Relaxed structures from a DFT study of the aqueous cleavage of the Si-C bond of Si(CH2SiH3)(OH)2-CH2SiH3 (a cluster model of SiC or SiCO) by HF2⁻; 3 further explicit waters

They can include metastable forms and fragments. Learned potentials proposed many of the starting structures.

The reactants' complex (2 C, 2 F, 19 H, 5 O and 3 Si atoms, charge -1, singlet), relaxed in B3LYP-D4 in a continuum of water:
31
pbc="F F F"
O -0.189 -1.265 0.569
Si -0.427 0.252 -0.055
O 1.043 0.97 -0.343
C -1.398 0.021 -1.621
Si -3.075 -0.796 -1.476
C -1.271 1.363 1.171
Si -1.641 3.116 0.634
F 3.219 -2.299 -0.532
F 2.868 -0.365 -1.704
O 2.144 -1.616 1.883
O 2.628 1.148 1.93
O 0.718 -3.336 -1.116
H 0.609 -1.398 1.151
H 1.699 0.49 -0.91
H -1.541 1.01 -2.091
H -0.786 -0.58 -2.318
H -3.957 -0.036 -0.551
H -2.953 -2.183 -0.957
H -3.752 -0.862 -2.799
H -2.224 0.891 1.469
H -0.643 1.41 2.079
H -2.351 3.865 1.705
H -0.392 3.855 0.313
H -2.505 3.13 -0.576
H 3.056 -1.303 -1.143
H 2.618 -1.894 1.067
H 2.4 -0.675 2.012
H 2.053 1.225 1.133
H 2.149 1.619 2.629
H 0.244 -2.661 -0.585
H 1.656 -3.095 -0.969

The products' complex (2 C, 2 F, 19 H, 5 O and 3 Si atoms, charge -1, singlet), relaxed in B3LYP-D4 in a continuum of water:
31
pbc="F F F"
O -2.113 -0.529 -0.04
Si -1.107 -0.286 1.218
O 0.465 -0.316 0.808
C -1.534 1.246 2.139
Si -0.286 1.862 3.398
C -0.044 1.211 -2.574
Si 0.838 2.392 -1.427
F -1.336 -1.552 2.237
F 1.157 -2.285 -0.684
O 2.946 -1.053 -2.189
O 0.332 -3.922 1.268
O -1.188 -2.304 -1.83
H 0.677 -3.361 0.532
H 0.791 -1.059 0.218
H -2.496 1.082 2.655
H -1.697 2.055 1.406
H 0.057 0.795 4.374
H 0.964 2.304 2.731
H -0.843 3.016 4.152
H -1.021 1.621 -2.875
H 0.556 1.04 -3.482
H 1.121 3.678 -2.123
H 0.025 2.707 -0.225
H 2.143 1.835 -0.978
H -0.211 0.242 -2.082
H 2.28 -1.518 -1.623
H -1.836 -1.178 -0.746
H 2.984 -0.155 -1.829
H -0.252 -3.325 1.762
H -0.254 -2.344 -1.486
H -1.117 -1.898 -2.708

An intermediate (2 C, 2 F, 19 H, 5 O and 3 Si atoms, charge -1, singlet), relaxed in B3LYP-D4 in a continuum of water:
31
pbc="F F F"
O -0.495 -1.854 1.648
Si -0.573 -0.358 1.064
O -0.85 -0.096 -0.445
C -1.021 0.861 2.357
Si -0.334 2.604 2.202
C 2.347 1.432 -0.879
Si 2.516 0.073 0.364
F -0.168 -3.897 0.177
F -0.928 -3.733 -1.973
O -2.842 -1.718 -1.548
O 0.428 -1.336 -2.565
O -1.404 2.139 -1.854
H -0.366 -2.654 1.046
H -0.558 -3.826 -0.931
H -0.733 0.451 3.34
H -2.126 0.929 2.343
H 1.15 2.572 2.221
H -0.808 3.428 3.341
H -0.776 3.234 0.934
H 2.138 2.391 -0.38
H 3.292 1.528 -1.44
H 3.53 0.318 1.413
H 1.227 -0.005 1.189
H 2.647 -1.285 -0.204
H 1.536 1.213 -1.589
H -2.286 -2.492 -1.76
H -2.195 -1.082 -1.167
H 0.007 -0.847 -1.82
H 0.027 -2.223 -2.498
H -1.19 2.89 -1.282
H -1.192 1.343 -1.303

An intermediate (2 C, 2 F, 19 H, 5 O and 3 Si atoms, charge -1, singlet), relaxed in B3LYP-D4 in a continuum of water:
31
pbc="F F F"
O 0.703 0.415 1.873
Si 0.123 -0.653 0.669
O -0.868 0.759 0.001
C -1.453 -1.65 0.956
Si -1.709 -3.058 -0.24
C 1.11 -0.834 -0.931
Si 2.824 -0.099 -0.895
F 1.091 -1.934 1.433
F -2.443 1.831 1.426
O 0.403 3.07 -0.916
O 1.308 3.039 1.663
O -2.474 0.309 -2.181
H 1.311 -0.028 2.483
H -0.348 1.502 -0.384
H -2.352 -1.016 0.919
H -1.405 -2.105 1.961
H -1.823 -2.577 -1.645
H -2.959 -3.811 0.06
H -0.587 -4.033 -0.2
H 1.247 -1.909 -1.14
H 0.573 -0.398 -1.789
H 3.553 -0.362 -2.168
H 2.798 1.376 -0.711
H 3.648 -0.669 0.204
H -1.892 0.424 -1.39
H 0.79 3.182 -0.011
H 1.165 2.905 -1.491
H 1.062 2.084 1.784
H 0.729 3.529 2.266
H -1.737 1.343 0.802
H -2.39 -0.63 -2.405
